Relaxed point defects in TaAu2 (I4/mmm)

Each is one defect in a periodic cell, named by the atoms that it adds and removes. Nearby atoms may have rearranged, and its site needn't be the most stable one. Unless it was free, the lattice is the bulk crystal's, which may come from another functional.

One Ta vacancy (Au32Ta15), relaxed in r2SCAN:
47
Lattice="7.3206 -1.4641 -6.0898 1.4641 7.3206 -6.0898 4.3924 7.3206 6.0898" pbc="T T T"
Au 5.856 5.852 -8.081
Au 8.781 5.853 -8.085
Au 8.786 8.771 -8.064
Ta 7.325 1.477 -6.093
Ta 4.396 4.393 -6.087
Ta 7.31 4.385 -6.096
Ta 4.417 7.312 -6.087
Ta 7.305 7.306 -6.095
Ta 10.234 7.312 -6.089
Ta 10.246 10.246 -6.096
Au 5.898 -0.046 -4.189
Au 2.883 5.901 -4.191
Au 2.887 8.744 -4.189
Au 11.75 11.749 -4.191
Au 2.939 2.947 -4.111
Au 5.852 2.913 -4.118
Au 8.779 2.914 -4.121
Au 5.855 5.848 -4.108
Au 8.79 5.852 -4.112
Au 5.851 8.792 -4.115
Au 8.775 8.787 -4.126
Au 11.709 8.782 -4.111
Au 8.801 11.701 -4.116
Au 4.377 1.476 -1.973
Au 1.469 4.395 -1.979
Au 4.402 4.39 -1.964
Au 7.326 4.385 -1.975
Au 4.387 7.325 -1.978
Au 7.322 7.329 -1.982
Au 10.238 10.23 -1.979
Au 4.398 10.263 -1.969
Au 7.325 10.264 -1.971
Au 1.427 1.428 -1.898
Au 10.29 4.433 -1.9
Au 10.294 7.276 -1.899
Au 7.28 13.223 -1.901
Ta 2.931 2.931 0.006
Ta 5.857 2.928 0
Ta 2.943 5.865 -0.001
Ta 5.872 5.871 0.005
Ta 8.76 5.865 -0.002
Ta 5.867 8.792 0.006
Ta 8.781 8.784 -0.003
Ta 5.852 11.7 0.004
Au 4.391 4.406 1.975
Au 4.396 7.324 1.995
Au 7.321 7.326 1.991

One Au vacancy (Au31Ta16), relaxed in r2SCAN:
47
Lattice="7.3206 -1.4641 -6.0898 1.4641 7.3206 -6.0898 4.3924 7.3206 6.0898" pbc="T T T"
Au 5.974 5.859 -8.061
Au 8.786 8.662 -8.055
Ta 7.325 1.478 -6.105
Ta 4.403 4.401 -6.093
Ta 7.323 4.393 -6.082
Ta 4.404 7.325 -6.103
Ta 7.316 7.312 -6.085
Ta 10.242 7.317 -6.084
Ta 7.324 10.236 -6.1
Ta 10.248 10.239 -6.097
Au 5.866 -0.003 -4.109
Au 2.924 2.935 -4.125
Au 5.863 2.925 -4.119
Au 8.78 2.919 -4.114
Au 2.923 5.866 -4.105
Au 5.843 5.863 -4.113
Au 8.781 5.855 -4.115
Au 2.924 8.78 -4.106
Au 5.85 8.779 -4.119
Au 8.783 8.785 -4.12
Au 11.716 8.79 -4.118
Au 8.785 11.716 -4.127
Au 11.717 11.722 -4.113
Au 1.471 1.479 -1.974
Au 4.396 1.463 -1.977
Au 4.388 4.391 -1.969
Au 7.316 4.373 -1.975
Au 10.252 4.394 -1.965
Au 1.466 4.513 -1.97
Au 4.271 7.318 -1.964
Au 7.301 7.323 -1.97
Au 10.253 7.325 -1.966
Au 4.388 10.242 -1.966
Au 7.325 10.25 -1.972
Au 10.252 10.261 -1.972
Au 7.339 13.179 -1.968
Ta 0.009 0.015 0.003
Ta 2.923 2.932 -0.008
Ta 8.777 5.848 -0.009
Ta 2.924 5.855 0.005
Ta 5.846 5.853 -0.01
Ta 5.851 8.785 -0.006
Ta 8.785 8.786 -0.001
Ta 5.863 11.714 -0.006
Au 4.39 4.386 1.965
Au 4.396 7.317 1.968
Au 7.326 7.315 1.964
